Relaxed structures: Ni2In with Cu on 5 of 16 Ni sites and Pb on 2 of 8 In sites

The cell and atoms relaxed within their starting symmetry. The learned potential PET-MAD chose the sites of any additives.

The crystal (Cu5In6Ni11Pb2), relaxed in r2SCAN:
24
Lattice="6.8879 -0.0226 0.2922 -1.3908 6.7881 -0.3038 -2.4247 -3.6611 7.2765" pbc="T T T"
Cu 0.06 -0.018 0.048
Ni 0.752 5.035 0.004
Ni 4.978 1.544 0.271
Ni 0.52 2.36 0.982
Ni 3.254 5.798 0.965
In 2.592 0.758 1.205
Pb 5.266 4.072 1.211
In -1.066 0.857 2.398
Pb 1.757 4.196 2.393
Cu 1.001 -0.762 2.694
Ni 3.773 2.522 2.683
Ni -0.642 3.347 3.363
Ni 3.469 -0.06 3.633
Cu 1.499 1.587 3.59
Cu 5.658 -1.807 3.927
Ni -0.309 0.277 4.825
In -2.518 2.042 4.798
Ni 2.408 3.658 4.911
In 1.633 -1.358 5.152
In 0.226 2.595 5.813
Ni -0.543 -2.426 6.018
Ni 2.199 1.003 6.001
In 4.431 -0.786 6.098
Cu 0.287 -0.307 7.224
